Relaxed structures from a DFT study of Al on Si's site in NiSi (Pnma)

They can include metastable forms and reference structures, such as a clean host or a free molecule. Learned potentials proposed many of the starting structures, and made any amorphous part.

A periodic cell (AlNi48Si47), relaxed in PBEsol:
96
Lattice="0 0 -11.022 0 -10.0772 -5.511 -10.1986 0 -5.511" pbc="T T T"
Ni -10.146 -9.242 -21.009
Si -9.288 -9.24 -18.811
Si -9.296 -5.878 -18.812
Ni -7.707 -7.551 -18.258
Ni -5.149 -7.574 -17.568
Si -6.769 -9.214 -16.996
Si -6.737 -5.879 -17.019
Si -3.457 -7.562 -16.058
Si -8.561 -4.192 -16.059
Si -8.561 -0.847 -16.059
Si -8.566 -7.553 -16.049
Ni -10.152 -9.238 -15.506
Ni -5.057 -9.217 -15.487
Ni -10.146 -5.875 -15.498
Ni -5.052 -5.892 -15.515
Ni -10.166 -2.519 -15.515
Ni -7.609 -9.238 -14.808
Ni -2.502 -9.239 -14.807
Ni -7.602 -5.869 -14.814
Ni -2.499 -5.878 -14.823
Ni -7.597 -2.52 -14.814
Si -6.02 -7.551 -14.251
Si -0.911 -7.56 -14.261
Si -6.003 -4.205 -14.254
Si -6.003 -0.834 -14.254
Si -9.296 -9.239 -13.301
Si -4.192 -9.23 -13.298
Si -9.288 -5.876 -13.3
Si -4.184 -5.876 -13.319
Si -9.287 -2.52 -13.31
Al -4.195 -2.519 -13.215
Ni -7.707 -7.565 -12.748
Ni -2.597 -7.557 -12.749
Ni -2.567 -4.254 -12.744
Ni -7.705 -4.205 -12.748
Ni -7.705 -0.835 -12.748
Ni -2.568 -0.785 -12.744
Ni -0.049 -7.562 -12.056
Ni -5.149 -7.543 -12.057
Ni -0.043 -4.197 -12.059
Ni -5.19 -4.298 -12.023
Ni -5.19 -0.741 -12.023
Si -6.737 -9.237 -11.508
Si -1.64 -9.243 -11.509
Si -6.769 -5.903 -11.485
Si -1.627 -5.893 -11.489
Si -6.712 -2.52 -11.533
Si -1.656 -2.52 -11.543
Si -3.47 -4.211 -10.565
Si -3.47 -0.828 -10.566
Si -8.567 -7.564 -10.538
Si -3.457 -7.554 -10.547
Si -8.56 -4.195 -10.549
Si -8.56 -0.844 -10.549
Ni -5.052 -9.224 -10.004
Ni -10.152 -5.878 -9.995
Ni -5.058 -5.9 -9.976
Ni -10.142 -2.52 -9.997
Ni -5.049 -2.52 -10.013
Ni -7.602 -9.248 -9.303
Ni -2.499 -9.238 -9.312
Ni -7.609 -5.879 -9.297
Ni -2.502 -5.878 -9.296
Ni -7.595 -2.52 -9.31
Ni -2.514 -2.52 -9.321
Si -6.01 -4.201 -8.758
Si -0.919 -4.193 -8.753
Si -6.01 -0.839 -8.758
Si -0.919 -0.847 -8.752
Si -6.021 -7.565 -8.74
Si -0.911 -7.557 -8.75
Si -4.184 -9.241 -7.808
Si -4.192 -5.887 -7.786
Si -9.278 -2.52 -7.792
Si -4.189 -2.52 -7.797
Ni -2.597 -7.56 -7.238
Ni -7.697 -4.203 -7.242
Ni -2.602 -4.198 -7.239
Ni -7.697 -0.837 -7.242
Ni -2.602 -0.841 -7.239
Ni -5.148 -4.202 -6.553
Ni -5.148 -0.838 -6.553
Ni -0.049 -7.554 -6.546
Ni -0.05 -4.195 -6.55
Ni -0.05 -0.844 -6.55
Si -1.626 -9.224 -5.979
Si -1.64 -5.874 -5.998
Si -6.74 -2.52 -6.002
Si -1.638 -2.52 -5.997
Si -3.475 -4.184 -5.02
Si -3.475 -0.855 -5.02
Ni -5.067 -2.52 -4.498
Ni -2.471 -2.52 -3.808
Si -0.907 -4.197 -3.243
Si -0.907 -0.842 -3.243
Ni -0.043 -0.842 -1.037
